Relaxed structures from a DFT study of Ge on Al's site in Al2O3 (R-3c)

They can include metastable forms and reference structures, such as a clean host or a free molecule. Learned potentials proposed many of the starting structures, and made any amorphous part.

A periodic cell (Al75GeO114, charge +1), relaxed in r2SCAN:
190
Lattice="4.7594 10.9914 -4.332 7.1392 -9.6175 -4.332 -11.8986 -1.3739 -4.332" pbc="T T T"
O -0.728 -1.485 -11.916
O 1.65 0.112 -11.915
O -0.922 1.373 -11.913
Al -0.001 -0.001 -11.073
Al -0.001 -2.748 -10.588
Al -2.381 1.373 -10.586
Al 2.379 1.374 -10.587
O -3.836 -4.126 -9.75
O -1.646 -5.379 -9.744
O 0.923 -4.12 -9.746
O -1.652 -2.858 -9.748
O 3.11 -2.859 -9.745
O -4.035 -1.264 -9.745
O 0.728 -1.262 -9.748
O 5.488 -1.264 -9.745
O -1.459 0.001 -9.745
O 3.301 0 -9.745
O -4.034 1.261 -9.745
O 0.729 1.262 -9.745
O 5.487 1.262 -9.748
O -1.651 2.857 -9.745
O 3.108 2.858 -9.745
O -3.838 4.119 -9.745
O 0.922 4.122 -9.748
O -1.65 5.382 -9.746
Al -4.759 -5.497 -8.906
Al 0.004 -5.49 -8.9
Al -2.382 -1.375 -8.909
Al 2.379 -1.376 -8.914
Al 7.14 -1.375 -8.909
Al -4.759 2.749 -8.904
Al -0.002 2.749 -8.914
Al 4.761 2.748 -8.914
Al -2.378 6.863 -8.9
Al -4.761 -8.245 -8.412
Al -2.381 -4.121 -8.421
Al 2.38 -4.122 -8.421
Al -4.754 0.007 -8.421
Al -0.007 -0.003 -8.427
Al 4.765 -0.005 -8.427
Al 9.518 -0.002 -8.421
Al -2.381 4.121 -8.421
Al 2.38 4.129 -8.427
Al -4.758 8.243 -8.412
O -0.923 -9.618 -7.583
O -3.109 -8.356 -7.583
O -5.488 -6.759 -7.582
O -0.731 -6.758 -7.581
O -3.302 -5.497 -7.584
O 1.457 -5.495 -7.579
O -5.49 -4.232 -7.581
O -0.731 -4.234 -7.579
O 4.03 -4.232 -7.579
O -3.112 -2.636 -7.583
O 1.648 -2.636 -7.58
O 6.41 -2.638 -7.581
O -5.692 -1.366 -7.578
O -0.924 -1.374 -7.581
O 3.834 -1.367 -7.57
O 8.598 -1.377 -7.583
O -3.11 -0.111 -7.581
O 1.648 -0.114 -7.58
O 6.411 -0.113 -7.581
O -5.492 1.486 -7.579
O -0.722 1.484 -7.57
O 4.033 1.484 -7.58
O 8.79 1.484 -7.579
O -3.301 2.747 -7.579
O 6.217 2.745 -7.58
O 1.457 2.751 -7.58
O -5.488 4.01 -7.578
O -0.728 4.012 -7.58
O 4.026 4.004 -7.57
O 8.789 4.009 -7.579
O -7.869 5.606 -7.581
O -3.108 5.607 -7.579
O 1.651 5.609 -7.581
O -5.682 6.87 -7.582
O -0.922 6.871 -7.579
O -3.109 8.133 -7.581
Al 2.379 1.374 -6.802
Al -7.139 -6.871 -6.738
Al -2.381 -6.869 -6.741
Al 2.377 -6.87 -6.738
Al -4.758 -2.752 -6.739
Al -0.007 -2.75 -6.742
Al 4.761 -2.75 -6.741
Al 9.521 -2.744 -6.739
Al -7.127 1.401 -6.72
Al -2.383 1.373 -6.741
Al 7.144 1.369 -6.742
Al -4.759 5.497 -6.738
Al 0.001 5.502 -6.742
Al 4.759 5.498 -6.741
Al -2.379 9.617 -6.741
Al 2.379 -9.618 -6.255
Al -4.76 -5.496 -6.255
Al 0 -5.495 -6.254
Al 4.751 -5.493 -6.254
Al -2.387 -1.378 -6.262
Al 2.37 -1.393 -6.267
Al 7.145 -1.378 -6.262
Al 4.78 2.749 -6.267
Al -4.754 2.753 -6.254
Al -0.012 2.765 -6.267
Al -2.379 6.869 -6.254
Al 2.379 6.877 -6.262
Al 7.14 6.861 -6.254
Al -7.13 -1.392 -6.234
Al -9.509 2.765 -6.234
O 3.106 -8.132 -5.414
O 0.92 -6.869 -5.413
O 5.678 -6.871 -5.414
O -1.65 -5.607 -5.413
O 3.106 -5.607 -5.413
O 7.87 -5.614 -5.424
O -8.788 -4.012 -5.414
O -4.03 -4.011 -5.416
O 0.729 -4.008 -5.413
O 5.487 -4.013 -5.414
O -6.216 -2.756 -5.412
O -1.458 -2.744 -5.413
O 3.301 -2.744 -5.411
O -8.788 -1.482 -5.423
O -4.036 -1.485 -5.418
O 0.729 -1.481 -5.413
O 5.495 -1.493 -5.418
O -6.418 0.112 -5.424
O -1.661 0.109 -5.418
O 3.118 0.122 -5.41
O -8.601 1.374 -5.423
O -3.84 1.375 -5.414
O 0.926 1.36 -5.41
O 5.676 1.372 -5.413
O -6.411 2.639 -5.413
O -1.648 2.634 -5.411
O 3.094 2.639 -5.41
O -4.029 4.234 -5.413
O 0.732 4.23 -5.413
O 5.485 4.231 -5.411
O -1.456 5.494 -5.413
O 3.304 5.505 -5.418
O 0.732 6.756 -5.413
O 5.49 6.759 -5.414
O 3.111 8.359 -5.418
O 0.921 9.616 -5.416
Al 4.752 -8.243 -4.568
Al -2.38 -4.12 -4.577
Al 2.379 -4.124 -4.572
Al -9.519 0 -4.568
Al -4.761 0 -4.574
Al -0.042 -0.025 -4.578
Al 4.801 -0.024 -4.578
Al -2.382 4.122 -4.572
Al 2.379 4.169 -4.578
Al 4.76 8.244 -4.574
Al 2.379 -6.869 -4.089
Al 0.003 -2.757 -4.089
Al 4.76 -2.758 -4.089
Al -4.758 -2.748 -4.089
Al -7.14 1.375 -4.08
Al -2.389 1.378 -4.088
Ge 2.379 1.374 -4.101
Al -0.01 5.497 -4.089
Al 4.767 5.501 -4.088
O -3.107 -2.857 -3.251
O -5.49 -1.262 -3.252
O 4.033 -1.254 -3.252
O 1.478 -0.002 -3.264
O -5.489 1.262 -3.25
O -0.723 1.255 -3.252
O 4.021 1.281 -3.264
O 1.638 2.842 -3.264
O 3.827 4.12 -3.252
O 1.649 -5.385 -3.247
O -0.922 -4.122 -3.249
O 3.836 -4.123 -3.246
O 1.653 -2.857 -3.247
O -0.717 -1.258 -3.246
O -3.301 0 -3.249
O -3.109 2.86 -3.246
O -0.921 4.118 -3.247
O 1.648 5.371 -3.246
Al -2.385 -1.374 -2.407
Al 2.396 -1.399 -2.388
Al -0.03 2.745 -2.388
Al -0.021 0 -1.902
O 0.926 -1.368 -1.092
O -1.659 -0.109 -1.08
O 0.73 1.482 -1.091

A periodic cell (Al75GeO114, charge -1), relaxed in r2SCAN:
190
Lattice="4.7594 10.9914 -4.332 7.1392 -9.6175 -4.332 -11.8986 -1.3739 -4.332" pbc="T T T"
O -0.733 -1.483 -11.912
O 1.644 0.109 -11.915
O -0.927 1.372 -11.92
Al -0.008 0.003 -11.071
Al 0.002 -2.747 -10.591
Al -2.39 1.38 -10.585
Al 2.376 1.383 -10.59
O 0.923 -4.12 -9.754
O 3.1 -2.747 -9.764
O -4.029 -1.268 -9.751
O -1.461 0.004 -9.751
O -4.039 1.256 -9.763
O 5.496 1.271 -9.757
O -1.624 2.864 -9.783
O -3.829 4.117 -9.763
O -1.648 5.388 -9.751
O -1.696 -5.364 -9.739
O -3.854 -4.113 -9.741
O -1.653 -2.855 -9.749
O 0.72 -1.252 -9.748
O 5.492 -1.252 -9.747
O 3.306 0.028 -9.744
O 0.73 1.262 -9.749
O 3.101 2.86 -9.738
O 0.92 4.123 -9.745
Al -4.762 -5.496 -8.903
Al -0.045 -5.465 -8.894
Al -2.38 -1.374 -8.905
Al 7.14 -1.372 -8.903
Al 2.375 -1.334 -8.909
Al 0 2.745 -8.908
Al 4.758 2.75 -8.908
Al -2.381 6.87 -8.905
Al -4.76 2.748 -8.832
Al -4.769 -8.242 -8.422
Al -2.399 -4.117 -8.422
Al 2.413 -4.076 -8.425
Al -4.764 -0.007 -8.437
Al -0.003 -0.003 -8.424
Al 4.765 0.007 -8.422
Al 9.517 0 -8.416
Al -2.372 4.122 -8.437
Al 2.38 4.123 -8.416
Al -4.757 8.242 -8.424
O -5.568 1.431 -7.68
O -3.216 2.706 -7.68
O -5.496 4.106 -7.68
O -0.935 -9.619 -7.579
O -3.127 -8.357 -7.57
O -5.493 -6.756 -7.587
O -3.312 -5.496 -7.577
O 1.461 -5.496 -7.616
O -5.491 -4.233 -7.575
O -0.739 -4.23 -7.581
O -3.109 -2.644 -7.577
O 1.655 -2.625 -7.579
O 6.415 -2.628 -7.577
O -5.682 -1.384 -7.585
O -0.913 -1.388 -7.592
O 3.844 -1.358 -7.57
O 8.598 -1.373 -7.575
O -3.098 -0.136 -7.599
O 1.651 -0.105 -7.583
O 6.414 -0.109 -7.587
O -0.713 1.481 -7.587
O 4.031 1.49 -7.588
O 8.787 1.485 -7.587
O 1.461 2.749 -7.58
O 6.217 2.749 -7.595
O -0.721 4.015 -7.585
O 4.031 4.012 -7.587
O 8.788 4.009 -7.595
O -7.877 5.612 -7.585
O -3.094 5.629 -7.599
O 1.651 5.605 -7.575
O -5.687 6.886 -7.587
O -0.916 6.873 -7.577
O -3.102 8.147 -7.592
O -0.762 -6.755 -7.531
O 4.049 -4.207 -7.531
Al 2.379 -6.87 -6.766
Al -7.155 1.376 -6.759
Al -2.374 1.359 -6.759
Al -4.75 5.508 -6.759
Al -7.145 -6.874 -6.742
Al -2.399 -6.869 -6.725
Al -4.759 -2.751 -6.736
Al 0.006 -2.75 -6.74
Al 4.769 -2.732 -6.725
Al 9.515 -2.747 -6.736
Al 2.386 1.379 -6.739
Al 7.137 1.381 -6.742
Al 0.002 5.498 -6.736
Al 4.766 5.493 -6.742
Al -2.381 9.624 -6.74
Al 2.394 -9.621 -6.256
Al -4.766 -5.498 -6.256
Al -0.01 -5.507 -6.256
Al 4.754 -5.482 -6.256
Al -7.142 -1.372 -6.259
Al 2.389 -1.376 -6.258
Al 7.139 -1.368 -6.256
Al -0.001 2.745 -6.259
Al 4.769 2.753 -6.253
Al 2.384 6.866 -6.256
Al 7.138 6.858 -6.253
Al -2.37 -1.373 -6.25
Al -9.524 2.738 -6.249
Al -2.386 6.878 -6.25
Ge -4.76 2.748 -5.982
O 5.672 1.348 -5.451
O 5.47 6.779 -5.451
O 3.109 -8.129 -5.426
O 0.924 -6.872 -5.426
O 5.67 -6.867 -5.425
O -1.657 -5.604 -5.403
O 3.105 -5.608 -5.426
O 7.857 -5.609 -5.415
O -8.793 -4.016 -5.419
O -4.031 -4.029 -5.409
O 0.732 -4.021 -5.425
O 5.494 -4.007 -5.403
O -6.221 -2.751 -5.417
O -1.451 -2.757 -5.415
O 3.305 -2.742 -5.407
O -8.795 -1.498 -5.416
O -4.026 -1.535 -5.407
O 0.75 -1.503 -5.412
O 5.49 -1.485 -5.413
O -6.413 0.112 -5.422
O -1.55 0.062 -5.432
O 3.107 0.11 -5.417
O -3.662 1.093 -5.385
O -8.69 1.311 -5.432
O 0.934 1.376 -5.416
O -6.742 2.625 -5.385
O -1.651 2.634 -5.422
O 3.114 2.637 -5.419
O 0.733 4.232 -5.417
O 5.487 4.243 -5.431
O -3.876 4.526 -5.385
O -1.418 5.524 -5.407
O 3.296 5.497 -5.419
O 0.744 6.767 -5.409
O 3.108 8.353 -5.413
O 0.921 9.611 -5.403
Al 4.757 -8.246 -4.576
Al -2.379 -4.124 -4.571
Al 2.381 -4.122 -4.576
Al -4.764 -0.054 -4.562
Al -9.552 -0.024 -4.577
Al 0.037 -0.017 -4.577
Al 4.757 0.001 -4.576
Al -2.331 4.145 -4.562
Al 2.379 4.121 -4.573
Al 4.761 8.245 -4.576
Al 2.379 -6.87 -4.102
Al -4.755 -2.767 -4.09
Al 0.003 -2.756 -4.09
Al 4.76 -2.749 -4.084
Al -2.357 1.322 -4.093
Al -7.196 1.38 -4.093
Al 2.378 1.377 -4.092
Al 0.013 5.51 -4.09
Al 4.755 5.502 -4.105
O 1.652 -5.385 -3.263
O -0.922 -4.127 -3.255
O 3.838 -4.124 -3.255
O 1.654 -2.863 -3.256
O 1.463 -0.005 -3.251
O 4.018 1.25 -3.255
O -5.49 1.266 -3.284
O -3.112 2.856 -3.284
O 1.634 2.858 -3.26
O 3.81 4.124 -3.267
O -3.104 -2.868 -3.245
O -5.487 -1.272 -3.249
O -0.719 -1.277 -3.238
O 4.029 -1.267 -3.248
O -3.289 -0.03 -3.199
O -0.722 1.253 -3.247
O -0.915 4.128 -3.249
O 1.644 5.388 -3.245
Al -2.372 -1.391 -2.393
Al 2.38 -1.382 -2.407
Al -0.005 2.743 -2.408
Al -0.007 -0.008 -1.926
O 0.921 -1.373 -1.085
O -1.648 -0.118 -1.075
O 0.702 1.475 -1.08
